Relaxed structures: Fm-3m HfC(100) on P63mc ZnO(10-10)

5 cells of HfC(100) on 3 of ZnO(10-10), with [011] along [1-210]; the film is strained by −1.3% and −4.7% in the plane and +1.1% along its normal. The learned potential PET-MAD placed the film on the substrate, for up to three pairs of terminations. DFT then relaxed up to 6 Å on each side of the interface, with the rest of the substrate held and the rest of the film rigid, and the same atoms of each slab alone.

The interface (25 C, 25 Hf, 48 O and 48 Zn atoms), relaxed in r2SCAN+rVV10:
146
Lattice="3.232 0 0 0 15.6056 0 0 0 46.08" pbc="T T F"
O 1.613 3.217 7.043
O 1.613 8.418 7.043
O 1.613 13.62 7.043
Zn 1.609 5.027 7.366
Zn 1.609 10.229 7.366
Zn 1.609 15.431 7.366
Zn 3.229 2.608 7.845
Zn 3.229 7.809 7.845
Zn 3.229 13.011 7.845
O 3.225 0.644 7.971
O 3.225 5.846 7.971
O 3.225 11.047 7.971
O 3.231 3.235 9.801
O 3.231 8.436 9.801
O 3.231 13.638 9.801
Zn 3.231 5.194 9.874
Zn 3.231 10.396 9.874
Zn 3.231 15.598 9.874
Zn 1.615 2.624 10.719
Zn 1.615 7.826 10.719
Zn 1.615 13.028 10.719
O 1.615 0.644 10.75
O 1.615 5.846 10.75
O 1.615 11.048 10.75
Zn 1.616 0.002 12.604
O 1.616 3.228 12.604
Zn 1.616 5.204 12.604
O 1.616 8.43 12.604
Zn 1.616 10.406 12.604
O 1.616 13.632 12.604
O 0 0.627 13.537
Zn 0 2.603 13.537
O 0 5.829 13.537
Zn 0 7.805 13.537
O 0 11.031 13.537
Zn 0 13.007 13.537
Zn 0 0.002 15.403
O 0 3.228 15.403
Zn 0 5.204 15.403
O 0 8.43 15.403
Zn 0 10.406 15.403
O 0 13.632 15.403
O 1.616 0.627 16.336
Zn 1.616 2.603 16.336
O 1.616 5.829 16.336
Zn 1.616 7.805 16.336
O 1.616 11.031 16.336
Zn 1.616 13.007 16.336
Zn 1.616 0.002 18.202
O 1.616 3.228 18.202
Zn 1.616 5.204 18.202
O 1.616 8.43 18.202
Zn 1.616 10.406 18.202
O 1.616 13.632 18.202
O 0 0.627 19.135
Zn 0 2.603 19.135
O 0 5.829 19.135
Zn 0 7.805 19.135
O 0 11.031 19.135
Zn 0 13.007 19.135
Zn 0 0.002 21.001
O 0 3.228 21.001
Zn 0 5.204 21.001
O 0 8.43 21.001
Zn 0 10.406 21.001
O 0 13.632 21.001
O 1.616 0.627 21.934
Zn 1.616 2.603 21.934
O 1.616 5.829 21.934
Zn 1.616 7.805 21.934
O 1.616 11.031 21.934
Zn 1.616 13.007 21.934
O 1.66 3.229 23.761
Zn 1.577 5.182 23.752
O 1.702 8.488 23.804
Zn 1.584 10.473 23.824
O 1.676 13.564 23.834
Zn 1.559 15.538 23.804
Zn 0.044 2.483 24.593
O 3.193 5.918 24.587
O 3.167 0.546 24.744
Zn 0.094 7.878 24.724
O 3.193 11.014 24.823
Zn 0.068 13.012 24.832
O 0.195 3.26 26.346
Zn 3.095 5.156 26.33
Zn 3.023 0.187 26.728
O 0.344 8.269 26.695
Zn 3.061 10.234 26.665
O 0.274 13.8 26.669
Zn 1.859 2.937 27.389
O 1.443 5.499 27.39
O 1.374 1.011 27.527
O 1.418 11.066 27.459
Zn 1.95 12.99 27.528
Zn 2.075 7.381 27.561
C 2.544 3.359 29.498
Hf 0.97 4.986 29.522
Hf 0.965 11.165 29.586
C 2.538 12.773 29.637
Hf 0.945 1.728 29.651
C 2.545 6.598 29.676
C 2.55 9.63 29.781
C 2.572 0.206 29.855
Hf 0.893 8.12 29.915
Hf 0.917 14.313 29.872
C 0.93 1.844 32.023
Hf 2.537 3.393 31.994
C 0.926 4.946 31.958
C 0.927 11.202 32.048
Hf 2.546 0.287 32.093
Hf 2.539 6.488 32.066
C 0.923 8.07 32.084
Hf 2.54 9.664 32.094
Hf 2.538 12.735 32.077
C 0.927 14.299 32.074
C 2.542 0.271 34.398
Hf 0.926 1.831 34.398
C 2.542 3.392 34.398
Hf 0.926 4.952 34.398
C 2.542 6.513 34.398
Hf 0.926 8.073 34.398
C 2.542 9.634 34.398
Hf 0.926 11.194 34.398
C 2.542 12.755 34.398
Hf 0.926 14.316 34.398
Hf 2.543 0.272 36.695
Hf 2.543 3.393 36.695
Hf 2.543 6.514 36.695
Hf 2.543 9.635 36.695
Hf 2.543 12.756 36.695
C 0.924 1.83 36.759
C 0.924 4.951 36.759
C 0.924 8.072 36.759
C 0.924 11.193 36.759
C 0.924 14.314 36.759
Hf 0.926 1.831 38.981
Hf 0.926 4.952 38.981
Hf 0.926 8.073 38.981
Hf 0.926 11.194 38.981
Hf 0.926 14.315 38.981
C 2.542 0.269 39.077
C 2.542 3.39 39.077
C 2.542 6.512 39.077
C 2.542 9.633 39.077
C 2.542 12.754 39.077

The strained slab of Fm-3m HfC(100) alone (25 C and 25 Hf atoms), relaxed in r2SCAN+rVV10:
50
Lattice="3.232 0 0 0 15.6056 0 0 0 22.4" pbc="T T F"
C 2.55 0.253 6.498
C 2.55 3.374 6.498
C 2.55 6.495 6.498
C 2.55 9.616 6.498
C 2.55 12.737 6.498
Hf 0.934 1.814 6.587
Hf 0.934 4.935 6.587
Hf 0.934 8.056 6.587
Hf 0.934 11.177 6.587
Hf 0.934 14.298 6.587
C 0.934 1.814 8.84
C 0.934 4.935 8.84
C 0.934 8.056 8.84
C 0.934 11.177 8.84
C 0.934 14.298 8.84
Hf 2.55 0.253 8.881
Hf 2.55 3.374 8.881
Hf 2.55 6.495 8.881
Hf 2.55 9.617 8.881
Hf 2.55 12.738 8.881
C 2.55 0.253 11.2
Hf 0.934 1.814 11.2
C 2.55 3.374 11.2
Hf 0.934 4.935 11.2
C 2.55 6.495 11.2
Hf 0.934 8.056 11.2
C 2.55 9.616 11.2
Hf 0.934 11.177 11.2
C 2.55 12.738 11.2
Hf 0.934 14.298 11.2
Hf 2.55 0.254 13.497
Hf 2.55 3.375 13.497
Hf 2.55 6.497 13.497
Hf 2.55 9.618 13.497
Hf 2.55 12.739 13.497
C 0.932 1.812 13.561
C 0.932 4.933 13.561
C 0.932 8.054 13.561
C 0.932 11.175 13.561
C 0.932 14.297 13.561
Hf 0.934 1.813 15.783
Hf 0.934 4.935 15.783
Hf 0.934 8.056 15.783
Hf 0.934 11.177 15.783
Hf 0.934 14.298 15.783
C 2.55 0.252 15.879
C 2.55 3.373 15.879
C 2.55 6.494 15.879
C 2.55 9.615 15.879
C 2.55 12.736 15.879
